Relaxed surfaces of Pt2Te3 (R-3m)

Miller indices refer to the conventional cell with roughly a = 4.0 Å, c = 50.0 Å. A slab's termination, or an adsorbate's site, needn't be the most stable one. Unless it was free, the lattice is the bulk crystal's, which may come from another functional.

A (0001) slab (4 Pt and 6 Te atoms), relaxed in LDA:
10
Lattice="3.986 0 0 -1.993 3.452 0 0 0 28.4781" pbc="T T F"
Te 0 0 7.118
Pt 0 2.301 8.47
Te 1.993 1.151 9.818
Te 0 0 12.332
Pt 0 2.301 13.533
Pt 1.993 1.151 14.945
Te 0 0 16.146
Te 0 2.301 18.66
Pt 1.993 1.151 20.008
Te 0 0 21.36
